Relaxed structures: F-43m AlP(100) on I-4 ZnAl2Se4(100)

4 cells of AlP(100) on 1 of ZnAl2Se4(100), with [010] along [010]; the film is strained by +1.5% and −0.7% in the plane and −0.3% along its normal. The learned potential PET-MAD placed the film on the substrate, for up to three pairs of terminations. DFT then relaxed up to 6 Å on each side of the interface, with the rest of the substrate held and the rest of the film rigid, and the same atoms of each slab alone.

The interface (42 Al, 28 P, 28 Se and 7 Zn atoms), relaxed in r2SCAN+rVV10:
105
Lattice="5.5429 0 0 0 10.8518 0 0 0 53.76" pbc="T T F"
Se 1.463 1.282 7.445
Se 4.113 4.137 7.556
Al 2.74 2.65 8.788
Zn 0.349 0.457 9.277
Al 5.171 4.981 9.377
Se 4.135 6.881 10.333
Se 1.454 9.416 10.387
Se 4.095 1.47 10.484
Se 1.417 3.954 10.451
Zn 2.758 5.45 11.834
Al 0.011 8.152 11.815
Al 2.786 10.835 11.802
Se 1.373 1.414 13.132
Se 4.231 3.991 13.184
Se 4.083 9.417 13.219
Se 1.403 6.86 13.275
Zn 0 0 14.587
Al 2.771 2.713 14.587
Al 0 5.426 14.587
Se 4.14 6.86 15.899
Se 4.175 1.435 16.047
Se 1.312 3.991 15.991
Se 1.46 9.417 15.955
Al 2.771 0 17.359
Zn 2.771 5.426 17.359
Al 0 8.139 17.359
Se 1.368 1.435 18.671
Se 4.231 3.991 18.727
Se 1.403 6.86 18.818
Se 4.083 9.417 18.762
Zn 0 0 20.13
Al 2.771 2.713 20.13
Al 0 5.426 20.13
Se 4.135 6.861 21.437
Se 1.305 3.985 21.534
Se 1.464 9.415 21.481
Se 4.183 1.436 21.585
Zn 2.75 5.431 22.884
Al 0.004 8.143 22.892
Al 2.785 10.839 22.886
Se 1.384 1.43 24.203
Se 4.245 4.006 24.239
Se 4.096 9.421 24.295
Se 1.398 6.854 24.356
Al 2.874 2.631 25.614
Zn 0.007 0.003 25.697
Al 5.381 5.573 25.66
P 4.159 1.331 27.042
Se 1.395 4.079 27.004
P 4.082 6.914 26.962
Se 1.477 9.393 26.975
Al 2.925 5.562 28.415
Al 5.525 8.089 28.36
Al 2.769 10.819 28.399
Al 5.481 2.64 28.457
P 1.403 1.347 29.767
P 4.165 4.072 29.775
P 1.407 6.78 29.759
P 4.178 9.481 29.757
Al 2.781 2.706 31.138
Al 0.034 5.428 31.13
Al 2.791 8.136 31.124
Al 0.006 10.834 31.126
P 4.173 1.349 32.492
P 1.402 4.063 32.497
P 4.176 6.775 32.491
P 1.402 9.489 32.492
Al 0.017 2.706 33.857
Al 2.788 5.419 33.857
Al 0.017 8.132 33.857
Al 2.788 10.845 33.857
P 1.403 1.35 35.219
P 4.174 4.063 35.219
P 1.403 6.776 35.219
P 4.174 9.489 35.219
Al 2.788 2.706 36.581
Al 0.017 5.419 36.581
Al 2.788 8.132 36.581
Al 0.017 10.845 36.581
P 4.174 1.35 37.942
P 1.403 4.063 37.942
P 4.174 6.776 37.942
P 1.403 9.489 37.942
Al 0.017 2.706 39.304
Al 2.788 5.419 39.304
Al 0.017 8.132 39.304
Al 2.788 10.845 39.304
P 1.402 1.349 40.641
P 1.402 6.775 40.641
P 4.17 4.059 40.678
P 4.17 9.485 40.678
Al 0.041 0.01 42.01
Al 2.763 2.684 42.018
Al 0.041 5.436 42.01
Al 2.763 8.11 42.018
P 4.175 1.341 43.378
P 1.398 4.062 43.402
P 4.175 6.767 43.378
P 1.398 9.488 43.402
Al 5.205 3.049 44.653
Al 3.147 5.063 44.657
Al 5.205 8.475 44.653
Al 3.147 10.489 44.657
P 4.146 4.025 46.347
P 4.146 9.451 46.347

The strained slab of F-43m AlP(100) alone (28 Al and 28 P atoms), relaxed in r2SCAN+rVV10:
56
Lattice="5.5429 0 0 0 10.8518 0 0 0 33.6" pbc="T T F"
P 4.15 1.373 7.03
P 4.15 6.799 7.03
Al 3.145 0.339 8.697
Al 5.203 2.357 8.698
Al 3.145 5.764 8.697
Al 5.203 7.783 8.698
P 1.401 1.344 9.96
P 4.177 4.063 9.986
P 1.401 6.77 9.96
P 4.177 9.489 9.986
Al 2.77 2.715 11.35
Al 2.771 8.141 11.35
Al 0.035 5.404 11.356
Al 0.035 10.83 11.356
P 4.173 1.347 12.704
P 1.404 4.058 12.725
P 4.173 6.773 12.704
P 1.404 9.484 12.725
Al 0.019 2.7 14.076
Al 2.79 5.413 14.076
Al 0.019 8.126 14.076
Al 2.79 10.839 14.076
P 1.404 1.344 15.438
P 4.176 4.057 15.438
P 1.404 6.77 15.438
P 4.176 9.483 15.438
Al 2.79 2.7 16.8
Al 0.019 5.413 16.8
Al 2.79 8.126 16.8
Al 0.019 10.839 16.8
P 4.176 1.344 18.161
P 1.404 4.057 18.161
P 4.176 6.77 18.161
P 1.404 9.483 18.161
Al 0.019 2.7 19.523
Al 2.79 5.413 19.523
Al 0.019 8.126 19.523
Al 2.79 10.839 19.523
P 1.403 1.343 20.86
P 4.172 4.053 20.897
P 1.403 6.769 20.86
P 4.172 9.479 20.897
Al 0.043 0.004 22.229
Al 2.764 2.678 22.237
Al 0.043 5.43 22.229
Al 2.764 8.104 22.237
P 4.176 1.336 23.597
P 1.4 4.056 23.621
P 4.176 6.762 23.597
P 1.4 9.482 23.621
Al 5.206 3.043 24.872
Al 3.148 5.057 24.876
Al 5.206 8.469 24.872
Al 3.148 10.483 24.876
P 4.148 4.019 26.566
P 4.148 9.445 26.566

The interface (42 Al, 28 P, 28 Se and 7 Zn atoms), relaxed in r2SCAN+rVV10:
105
Lattice="5.5429 0 0 0 10.8518 0 0 0 51.84" pbc="T T F"
Se 1.463 1.282 6.725
Se 4.113 4.137 6.837
Al 2.74 2.65 8.068
Zn 0.349 0.457 8.557
Al 5.171 4.981 8.658
Se 4.135 6.881 9.614
Se 1.417 3.954 9.731
Se 1.454 9.416 9.667
Se 4.095 1.47 9.764
Zn 2.758 5.45 11.114
Al 0.011 8.152 11.096
Al 2.786 10.835 11.082
Se 1.373 1.414 12.412
Se 4.231 3.991 12.464
Se 4.083 9.417 12.499
Se 1.403 6.86 12.556
Zn 0 0 13.867
Al 2.771 2.713 13.867
Al 0 5.426 13.867
Se 4.14 6.86 15.179
Se 1.46 9.417 15.235
Se 4.175 1.435 15.327
Se 1.312 3.991 15.271
Al 2.771 0 16.639
Zn 2.771 5.426 16.639
Al 0 8.139 16.639
Se 1.368 1.435 17.951
Se 4.231 3.991 18.007
Se 4.083 9.417 18.042
Se 1.403 6.86 18.098
Zn 0 0 19.41
Al 2.771 2.713 19.41
Al 0 5.426 19.41
Se 4.135 6.848 20.739
Se 1.444 9.368 20.738
Se 1.314 4.004 20.813
Se 4.192 1.416 20.862
Al 2.799 10.765 22.106
Zn 2.719 5.455 22.236
Al 0.021 8.096 22.194
Se 1.491 1.463 23.357
Se 4.237 4.058 23.532
Se 4.085 9.377 23.596
Se 1.377 6.892 23.732
Zn 5.343 0.355 24.54
Al 2.837 2.716 24.927
Al 5.378 5.537 25.083
Se 1.449 4.101 26.249
Se 4.057 1.21 26.304
Al 4.663 6.339 27.43
Al 0.009 2.66 27.646
P 1.423 1.109 28.573
P 4.087 4.189 28.686
P 4.659 8.528 28.675
P 0.829 7.051 28.921
Al 2.664 2.564 29.954
Al 0.065 10.656 29.959
Al 2.793 7.928 30.121
Al 5.446 5.285 30.266
P 4.099 1.143 31.296
P 1.346 3.861 31.45
P 1.373 9.327 31.426
P 4.012 6.564 31.594
Al 5.459 2.483 32.761
Al 5.493 7.963 32.807
Al 2.74 10.7 32.783
Al 2.662 5.186 32.873
P 1.317 1.157 34.169
P 4.088 3.87 34.169
P 1.317 6.583 34.169
P 4.088 9.296 34.169
Al 2.703 2.514 35.531
Al 5.474 5.227 35.531
Al 2.703 7.94 35.531
Al 5.474 10.653 35.531
P 4.088 1.157 36.893
P 1.317 3.87 36.893
P 4.088 6.583 36.893
P 1.317 9.296 36.893
Al 5.474 2.514 38.254
Al 2.703 5.227 38.254
Al 5.474 7.94 38.254
Al 2.703 10.653 38.254
P 1.317 1.157 39.616
P 4.088 3.87 39.616
P 1.317 6.583 39.616
P 4.088 9.296 39.616
Al 2.705 2.511 40.987
Al 5.476 5.225 40.964
Al 2.705 7.937 40.987
Al 5.476 10.651 40.964
P 4.099 1.14 42.334
P 1.306 3.88 42.331
P 4.099 6.566 42.334
P 1.306 9.306 42.331
Al 5.475 2.512 43.714
Al 2.7 5.223 43.724
Al 5.475 7.938 43.714
Al 2.7 10.649 43.724
P 1.482 1.331 45.122
P 3.919 3.691 45.121
Al 5.464 5.23 45.075
P 1.482 6.756 45.122
P 3.919 9.116 45.121
Al 5.464 10.656 45.075

The strained slab of F-43m AlP(100) alone (28 Al and 28 P atoms), relaxed in r2SCAN+rVV10:
56
Lattice="5.5429 0 0 0 10.8518 0 0 0 30.24" pbc="T T F"
P 1.487 0.975 6.871
Al 5.47 2.513 6.859
P 3.913 4.053 6.873
P 1.488 6.402 6.871
Al 5.471 7.94 6.859
P 3.914 9.479 6.873
Al 2.7 2.513 8.282
Al 5.474 5.226 8.296
Al 2.702 7.939 8.282
Al 5.474 10.652 8.297
P 4.092 1.166 9.674
P 1.311 3.858 9.675
P 4.092 6.592 9.674
P 1.312 9.284 9.675
Al 5.473 2.512 11.043
Al 2.702 5.225 11.029
Al 5.473 7.938 11.043
Al 2.702 10.651 11.029
P 1.316 1.156 12.398
P 4.087 3.869 12.398
P 1.316 6.581 12.398
P 4.087 9.294 12.398
Al 2.702 2.512 13.759
Al 5.473 5.225 13.759
Al 2.702 7.938 13.759
Al 5.473 10.651 13.759
P 4.087 1.156 15.121
P 1.316 3.869 15.121
P 4.087 6.581 15.121
P 1.316 9.294 15.121
Al 5.473 2.512 16.482
Al 2.702 5.225 16.482
Al 5.473 7.938 16.482
Al 2.702 10.651 16.482
P 1.316 1.156 17.844
P 4.087 3.869 17.844
P 1.316 6.581 17.844
P 4.087 9.294 17.844
Al 2.704 2.509 19.216
Al 5.475 5.223 19.192
Al 2.704 7.935 19.216
Al 5.475 10.649 19.192
P 4.098 1.138 20.563
P 1.306 3.878 20.559
P 4.098 6.564 20.563
P 1.306 9.304 20.559
Al 5.474 2.51 21.942
Al 5.474 7.936 21.942
Al 2.7 5.221 21.952
Al 2.7 10.647 21.952
P 3.918 3.689 23.349
Al 5.463 5.228 23.303
P 3.918 9.114 23.349
Al 5.463 10.654 23.303
P 1.481 1.329 23.35
P 1.481 6.754 23.35
